Relaxed structures from a DFT study of Mg on Ga's site at the Ga core of the 30° Shockley partial in GaAs (F-43m)

They can include metastable forms and reference structures, such as a clean host or a free molecule. Learned potentials proposed many of the starting structures, and made any amorphous part.

The defect in the perfect supercell (As288Ga287Mg, charge +1), relaxed in r2SCAN:
576
Lattice="20.8284 -19.6372 0 20.8284 19.6372 0 0 0 16.0337" pbc="T T T"
As 20.828 -17.184 0
Ga 23.141 -16.367 0.001
As 16.2 -13.907 0
As 23.139 -13.912 0.001
Ga 18.514 -13.092 0.001
Ga 25.453 -13.095 0.002
As 11.571 -10.636 0
As 18.512 -10.636 0
As 25.451 -10.64 0.002
Ga 13.885 -9.819 0.001
Ga 20.827 -9.82 0.001
Ga 27.765 -9.822 0
As 13.885 -7.362 0
As 20.824 -7.364 0.001
As 27.742 -7.366 0.015
Ga 9.257 -6.546 0
Ga 16.199 -6.546 0.001
Ga 23.139 -6.549 0.002
As 9.258 -4.09 -0.001
As 16.2 -4.09 0
As 23.144 -4.093 0
Ga 4.627 -3.274 0
Ga 11.571 -3.273 0
Ga 18.515 -3.275 0.001
Ga 25.46 -3.279 0
As 4.629 -0.819 0
As 11.572 -0.816 0
As 18.516 -0.819 0
As 25.46 -0.821 0
As 32.393 -0.794 0.012
As 39.344 -0.82 -0.002
Ga 6.942 -0.001 0.001
Ga 13.885 0.001 0
Ga 20.831 -0.002 0.001
Ga 27.775 -0.006 0
Ga 34.714 0.001 -0.001
As 6.943 2.454 0
As 13.886 2.457 0
As 20.83 2.454 0
As 27.773 2.452 0
As 34.715 2.46 0.001
Ga 9.257 3.274 0.002
Ga 16.201 3.273 0
Ga 23.144 3.271 0
Ga 30.084 3.273 0
Ga 37.029 3.274 0.001
As 9.258 5.728 0
As 16.201 5.728 -0.001
As 23.144 5.727 -0.001
As 30.085 5.73 0
Ga 18.513 6.548 0.001
Ga 25.457 6.544 0
Ga 32.399 6.544 0.001
Ga 11.571 6.558 0.001
As 18.514 9.002 -0.002
As 25.458 9 -0.001
Ga 13.902 9.824 0.03
Ga 20.826 9.819 0.001
Ga 27.77 9.818 0
As 27.773 12.274 -0.001
Ga 16.202 13.07 0.029
Ga 23.143 13.09 -0.001
As 23.143 15.546 -0.001
Ga 18.503 16.357 -0.001
Ga 20.827 19.634 0.001
As 13.929 12.246 0.061
Ga 19.67 -16.367 2.004
As 19.669 -13.911 2.005
As 26.614 -13.909 2.005
Ga 15.042 -13.092 2.005
Ga 21.983 -13.094 2.006
As 15.042 -10.635 2.005
As 21.981 -10.639 2.006
As 28.93 -10.635 2.003
Ga 10.413 -9.82 2.004
Ga 17.355 -9.819 2.005
Ga 24.295 -9.822 2.007
As 10.415 -7.363 2.003
As 17.355 -7.363 2.004
As 24.285 -7.366 2.011
As 31.249 -7.359 1.994
Ga 26.596 -6.551 2.013
Ga 33.585 -6.57 2.011
Ga 12.728 -6.546 2.004
Ga 19.669 -6.548 2.006
As 5.787 -4.091 2.003
As 12.729 -4.09 2.004
As 19.672 -4.092 2.004
As 26.615 -4.093 2.005
As 33.555 -4.099 1.994
Ga 8.099 -3.274 2.005
Ga 15.043 -3.273 2.004
Ga 21.987 -3.276 2.005
Ga 28.935 -3.283 1.997
Ga 35.867 -3.284 1.996
As 1.159 -0.818 2.004
As 8.1 -0.818 2.004
As 15.043 -0.817 2.004
As 21.987 -0.82 2.004
As 28.93 -0.822 2.005
As 35.871 -0.822 2.002
Ga 3.471 -0.001 2.005
Ga 10.414 0 2.005
Ga 17.358 -0.002 2.004
Ga 24.302 -0.004 2.004
Ga 31.238 0.01 2.012
Ga 38.183 -0.005 2.002
As 3.472 2.454 2.004
As 10.415 2.455 2.005
As 17.359 2.454 2.003
As 24.302 2.452 2.003
As 31.24 2.466 2.008
As 38.185 2.453 2.004
Ga 5.785 3.272 2.005
Ga 12.728 3.274 2.005
Ga 19.672 3.272 2.005
Ga 26.615 3.269 2.005
Ga 33.557 3.273 2.006
As 12.73 5.729 2.003
As 19.673 5.727 2.003
As 26.615 5.726 2.003
As 33.556 5.73 2.005
Ga 8.1 6.547 2.004
Ga 15.05 6.53 2.015
Ga 21.986 6.545 2.004
Ga 28.927 6.545 2.005
As 15.055 8.976 2.018
As 21.988 9 2.003
As 28.929 9.001 2.003
Ga 10.418 9.823 1.998
Ga 17.36 9.816 2.009
Ga 24.3 9.818 2.004
As 17.388 12.272 2.018
As 24.303 12.273 2.002
Ga 19.689 13.088 2.014
Ga 26.615 13.091 2.004
As 19.674 15.546 2.002
Ga 21.985 16.363 2.004
As 20.828 -17.183 4.008
Ga 23.142 -16.366 4.009
As 16.198 -13.91 4.008
As 23.142 -13.91 4.009
Ga 18.512 -13.094 4.009
Ga 25.456 -13.092 4.009
As 11.571 -10.635 4.008
As 18.511 -10.637 4.009
As 25.457 -10.637 4.009
Ga 13.884 -9.819 4.009
Ga 20.825 -9.821 4.01
Ga 27.772 -9.82 4.008
As 13.884 -7.363 4.008
As 20.821 -7.365 4.011
As 27.771 -7.364 4.008
Ga 30.092 -6.554 4
Ga 9.258 -6.546 4.008
Ga 16.197 -6.546 4.008
Ga 23.134 -6.548 4.014
As 9.258 -4.09 4.008
As 16.2 -4.09 4.008
As 23.143 -4.092 4.009
As 30.089 -4.094 4.005
As 37.028 -4.094 4.005
Ga 4.629 -3.273 4.009
Ga 11.571 -3.273 4.009
Ga 18.515 -3.275 4.008
Ga 25.459 -3.277 4.009
Ga 32.406 -3.282 3.999
As 4.63 -0.818 4.008
As 11.572 -0.817 4.008
As 18.516 -0.82 4.007
As 25.457 -0.82 4.009
As 32.4 -0.821 4.007
As 39.342 -0.82 4.007
Ga 6.943 0 4.009
Ga 13.886 0 4.009
Ga 20.83 -0.002 4.008
Ga 27.772 -0.006 4.009
Ga 34.713 -0.006 4.006
As 6.944 2.456 4.009
As 13.887 2.455 4.008
As 20.831 2.453 4.007
As 27.772 2.452 4.009
As 34.714 2.453 4.008
Ga 9.257 3.275 4.009
Ga 16.204 3.264 4.012
Ga 23.144 3.27 4.008
Ga 30.083 3.276 4.012
Ga 37.027 3.269 4.008
As 9.258 5.73 4.008
As 16.207 5.716 4.015
As 23.145 5.726 4.007
As 30.084 5.732 4.01
Ga 11.573 6.548 4.008
Ga 18.518 6.542 4.011
Ga 25.458 6.544 4.008
Ga 32.398 6.545 4.009
As 11.573 9.003 4.006
As 18.521 8.997 4.01
As 25.459 8.999 4.007
Ga 13.891 9.815 4.01
Ga 20.833 9.816 4.011
Ga 27.771 9.819 4.008
As 13.89 12.271 4.025
As 20.845 12.271 4.014
As 27.775 12.274 4.006
Ga 16.204 13.085 4.009
Ga 23.153 13.091 4.012
As 23.145 15.546 4.008
Ga 18.513 16.359 4.007
Ga 20.827 19.634 4.008
Ga 19.67 -16.367 6.013
As 19.67 -13.91 6.012
As 26.615 -13.909 6.013
Ga 15.041 -13.094 6.013
Ga 21.984 -13.093 6.013
As 15.041 -10.637 6.012
As 21.984 -10.637 6.013
As 28.93 -10.635 6.013
Ga 10.413 -9.819 6.013
Ga 17.354 -9.82 6.013
Ga 24.299 -9.82 6.014
As 10.415 -7.362 6.012
As 17.351 -7.364 6.013
As 24.299 -7.364 6.013
As 31.243 -7.362 6.012
Ga 26.616 -6.55 6.014
Ga 33.561 -6.552 6.013
Ga 12.727 -6.546 6.013
Ga 19.664 -6.547 6.013
As 5.788 -4.09 6.012
As 12.729 -4.09 6.012
As 19.671 -4.091 6.013
As 26.616 -4.093 6.012
As 33.556 -4.092 6.011
Ga 8.1 -3.272 6.013
Ga 15.042 -3.274 6.013
Ga 21.986 -3.275 6.013
Ga 28.934 -3.281 6.013
Ga 35.871 -3.281 6.012
As 1.158 -0.819 6.012
As 8.101 -0.817 6.013
As 15.044 -0.818 6.013
As 21.986 -0.819 6.013
As 28.93 -0.822 6.012
As 35.871 -0.821 6.011
Ga 3.471 -0.001 6.013
Ga 10.414 0.001 6.013
Ga 17.36 -0.007 6.014
Ga 24.3 -0.003 6.013
Ga 31.244 -0.006 6.012
Ga 38.184 -0.005 6.012
As 17.363 2.446 6.013
As 3.472 2.455 6.013
As 10.415 2.457 6.013
As 24.3 2.453 6.012
As 31.242 2.453 6.012
As 38.185 2.453 6.012
Ga 5.785 3.273 6.013
Ga 12.729 3.274 6.013
Ga 19.674 3.269 6.014
Ga 26.614 3.27 6.013
Ga 33.556 3.269 6.012
As 12.73 5.729 6.013
As 19.677 5.724 6.013
As 26.614 5.727 6.012
As 33.556 5.727 6.012
Ga 8.101 6.547 6.014
Ga 15.046 6.541 6.014
Ga 21.989 6.542 6.013
Ga 28.926 6.549 6.013
As 15.048 8.996 6.013
As 21.992 8.998 6.012
As 28.928 9.004 6.012
Ga 10.419 9.819 6.014
Ga 17.36 9.816 6.013
Ga 24.304 9.817 6.013
As 17.366 12.272 6.012
As 24.312 12.272 6.012
Ga 19.677 13.089 6.013
Ga 26.621 13.092 6.013
As 19.673 15.545 6.011
Ga 21.986 16.362 6.012
As 20.828 -17.183 8.016
Ga 23.142 -16.366 8.017
As 16.199 -13.91 8.016
As 23.142 -13.91 8.017
Ga 18.512 -13.093 8.017
Ga 25.456 -13.092 8.018
As 11.571 -10.635 8.016
As 18.512 -10.637 8.016
As 25.457 -10.637 8.017
Ga 13.884 -9.819 8.017
Ga 20.825 -9.82 8.017
Ga 27.772 -9.819 8.02
As 13.884 -7.362 8.017
As 20.821 -7.365 8.014
As 27.771 -7.364 8.018
Ga 30.092 -6.554 8.027
Ga 9.258 -6.546 8.018
Ga 16.197 -6.546 8.018
Ga 23.134 -6.548 8.013
As 9.258 -4.09 8.017
As 16.2 -4.09 8.017
As 23.143 -4.092 8.016
As 30.088 -4.094 8.018
As 37.028 -4.093 8.018
Ga 4.629 -3.273 8.017
Ga 11.571 -3.273 8.017
Ga 18.515 -3.275 8.018
Ga 25.459 -3.277 8.018
Ga 32.406 -3.282 8.025
As 4.63 -0.817 8.016
As 11.572 -0.817 8.017
As 18.516 -0.82 8.018
As 25.458 -0.82 8.016
As 32.399 -0.82 8.016
As 39.342 -0.82 8.016
Ga 6.943 0.001 8.017
Ga 13.886 0 8.018
Ga 20.83 -0.002 8.019
Ga 27.773 -0.006 8.017
Ga 34.713 -0.006 8.018
As 6.944 2.456 8.017
As 13.887 2.455 8.017
As 20.831 2.453 8.018
As 27.772 2.453 8.016
As 34.714 2.453 8.016
Ga 9.257 3.275 8.018
Ga 16.203 3.264 8.015
Ga 23.144 3.27 8.019
Ga 30.083 3.276 8.013
Ga 37.027 3.27 8.017
As 9.258 5.73 8.018
As 16.207 5.717 8.012
As 23.145 5.726 8.018
As 30.084 5.732 8.014
Ga 11.573 6.548 8.019
Ga 18.518 6.542 8.017
Ga 25.458 6.544 8.018
Ga 32.398 6.545 8.016
As 11.573 9.004 8.02
As 18.521 8.997 8.015
As 25.459 8.999 8.018
Ga 13.891 9.815 8.018
Ga 20.833 9.816 8.016
Ga 27.771 9.819 8.018
As 13.89 12.272 7.998
As 20.846 12.272 8.009
As 27.775 12.274 8.018
Ga 16.205 13.085 8.017
Ga 23.153 13.091 8.014
As 23.146 15.546 8.016
Ga 18.513 16.359 8.018
Ga 20.827 19.635 8.017
Ga 19.67 -16.367 10.021
As 19.669 -13.91 10.02
As 26.614 -13.909 10.021
Ga 15.042 -13.091 10.02
Ga 21.983 -13.094 10.021
As 15.042 -10.635 10.02
As 21.982 -10.638 10.02
As 28.93 -10.634 10.023
Ga 10.413 -9.819 10.021
Ga 17.356 -9.819 10.021
Ga 24.295 -9.822 10.021
As 10.415 -7.363 10.021
As 17.355 -7.363 10.021
As 24.285 -7.366 10.015
As 31.248 -7.358 10.031
Ga 26.596 -6.551 10.014
Ga 33.584 -6.568 10.014
Ga 12.728 -6.546 10.022
Ga 19.669 -6.547 10.021
As 5.787 -4.09 10.021
As 12.729 -4.089 10.021
As 19.672 -4.092 10.021
As 26.616 -4.093 10.02
As 33.555 -4.098 10.028
Ga 8.099 -3.273 10.021
Ga 15.043 -3.273 10.022
Ga 21.987 -3.276 10.022
Ga 28.935 -3.282 10.03
Ga 35.867 -3.283 10.028
As 1.159 -0.818 10.02
As 8.101 -0.818 10.021
As 15.044 -0.816 10.022
As 21.988 -0.82 10.021
As 28.93 -0.821 10.019
As 35.871 -0.821 10.021
Ga 3.471 -0.001 10.021
Ga 10.414 0 10.021
Ga 17.358 -0.001 10.023
Ga 24.303 -0.004 10.023
Ga 31.238 0.012 10.013
Ga 38.183 -0.004 10.022
As 3.472 2.455 10.021
As 10.415 2.455 10.021
As 17.359 2.454 10.023
As 24.302 2.453 10.021
As 31.24 2.467 10.015
As 38.185 2.454 10.02
Ga 5.785 3.273 10.022
Ga 12.728 3.274 10.022
Ga 19.673 3.272 10.023
Ga 26.616 3.269 10.022
Ga 33.557 3.273 10.019
As 12.729 5.729 10.023
As 19.673 5.727 10.022
As 26.615 5.726 10.021
As 33.557 5.731 10.02
Ga 8.1 6.548 10.024
Ga 15.049 6.531 10.014
Ga 21.987 6.545 10.022
Ga 28.927 6.545 10.021
As 15.054 8.977 10.009
As 21.988 9 10.022
As 28.929 9.002 10.021
Ga 10.418 9.823 10.029
Ga 17.36 9.816 10.018
Ga 24.3 9.818 10.022
As 17.388 12.272 10.005
As 24.303 12.273 10.021
Ga 19.689 13.089 10.011
Ga 26.615 13.091 10.022
As 19.674 15.546 10.021
Ga 21.985 16.363 10.021
As 20.828 -17.183 12.024
Ga 23.141 -16.367 12.025
As 16.2 -13.906 12.024
As 23.14 -13.912 12.025
Ga 18.514 -13.091 12.025
Ga 25.453 -13.095 12.025
As 11.571 -10.635 12.025
As 18.513 -10.635 12.025
As 25.451 -10.64 12.024
Ga 13.885 -9.819 12.025
Ga 20.827 -9.82 12.026
Ga 27.765 -9.822 12.028
As 13.885 -7.362 12.025
As 20.825 -7.364 12.025
As 27.742 -7.366 12.01
Ga 30.057 -6.569 12.041
Ga 9.257 -6.546 12.026
Ga 16.199 -6.546 12.026
Ga 23.139 -6.549 12.026
As 9.258 -4.09 12.025
As 16.2 -4.09 12.025
As 23.144 -4.093 12.025
As 30.095 -4.099 12.026
As 37.025 -4.097 12.03
Ga 4.627 -3.274 12.025
Ga 11.571 -3.273 12.026
Ga 18.515 -3.275 12.026
Ga 25.461 -3.279 12.027
Ga 32.407 -3.248 12.037
As 4.629 -0.818 12.025
As 11.572 -0.816 12.025
As 18.516 -0.819 12.026
As 25.46 -0.821 12.025
As 32.393 -0.792 12.01
As 39.344 -0.819 12.024
Ga 6.942 -0.001 12.025
Ga 13.886 0.001 12.026
Ga 20.831 -0.002 12.027
Ga 27.776 -0.006 12.026
Ga 34.714 0.001 12.026
As 6.943 2.454 12.025
As 13.886 2.458 12.026
As 20.83 2.454 12.026
As 27.773 2.452 12.025
As 34.715 2.461 12.023
Ga 9.257 3.274 12.026
Ga 16.201 3.273 12.028
Ga 23.144 3.271 12.026
Ga 30.085 3.273 12.025
Ga 37.029 3.274 12.024
As 9.258 5.728 12.027
As 16.201 5.728 12.027
As 23.144 5.727 12.026
As 30.085 5.73 12.025
Ga 18.513 6.548 12.026
Ga 25.457 6.544 12.026
Ga 32.399 6.545 12.025
Ga 11.571 6.558 12.027
As 11.575 9.011 12.033
As 18.514 9.003 12.027
As 25.458 9 12.025
Ga 13.901 9.823 12.001
Ga 20.826 9.819 12.025
Ga 27.77 9.818 12.026
As 13.93 12.247 11.96
As 20.832 12.274 12.025
As 27.773 12.274 12.025
Ga 16.202 13.071 11.997
Ga 23.143 13.09 12.026
As 23.143 15.546 12.025
Ga 18.504 16.358 12.025
Ga 20.827 19.634 12.024
Ga 19.676 -16.36 14.03
As 19.672 -13.905 14.029
As 26.603 -13.921 14.03
Ga 15.042 -13.092 14.03
Ga 21.986 -13.091 14.03
As 28.908 -10.662 14.03
As 15.042 -10.635 14.029
As 21.983 -10.636 14.03
Ga 10.413 -9.82 14.03
Ga 17.356 -9.819 14.03
Ga 24.297 -9.821 14.031
Ga 31.206 -9.813 14.031
As 10.415 -7.363 14.029
As 17.355 -7.363 14.029
As 24.293 -7.365 14.03
As 31.162 -7.391 14.029
Ga 26.609 -6.553 14.031
Ga 12.728 -6.546 14.03
Ga 19.669 -6.548 14.03
Mg 33.554 -6.545 14.029
As 5.786 -4.09 14.029
As 12.729 -4.089 14.029
As 19.672 -4.092 14.03
As 26.618 -4.094 14.029
As 33.559 -4 14.027
Ga 8.099 -3.273 14.03
Ga 15.043 -3.273 14.03
Ga 21.988 -3.276 14.03
Ga 28.938 -3.284 14.03
Ga 35.857 -3.246 14.029
As 1.155 -0.821 14.029
As 8.101 -0.817 14.029
As 15.044 -0.816 14.03
As 21.988 -0.82 14.03
As 28.932 -0.823 14.029
As 35.889 -0.791 14.028
Ga 3.468 -0.005 14.03
Ga 10.414 0.001 14.03
Ga 17.358 -0.001 14.03
Ga 24.303 -0.004 14.03
Ga 31.244 0 14.029
Ga 38.195 0.013 14.029
As 3.467 2.449 14.029
As 10.415 2.457 14.03
As 17.359 2.454 14.03
As 24.302 2.453 14.029
As 31.242 2.459 14.029
As 38.192 2.468 14.029
Ga 5.779 3.264 14.03
Ga 12.728 3.278 14.031
Ga 19.672 3.273 14.03
Ga 26.616 3.269 14.03
Ga 33.557 3.272 14.029
As 12.729 5.734 14.03
As 19.672 5.728 14.03
As 26.615 5.726 14.029
As 33.557 5.73 14.029
Ga 8.086 6.53 14.031
Ga 21.985 6.546 14.03
Ga 28.927 6.545 14.03
Ga 15.042 6.557 14.031
As 15.037 9.009 14.03
As 21.986 9.001 14.029
As 28.928 9.002 14.029
Ga 17.349 9.824 14.03
Ga 24.299 9.817 14.03
As 17.35 12.279 14.029
As 24.303 12.273 14.029
Ga 19.661 13.086 14.029
Ga 26.615 13.091 14.03
As 19.669 15.544 14.028
Ga 21.98 16.36 14.029
Ga 30.058 -6.57 16.02
As 30.095 -4.1 16.031
As 37.024 -4.098 16.025
Ga 32.407 -3.25 16.021
As 11.576 9.011 16.027
As 20.831 12.274 16.031
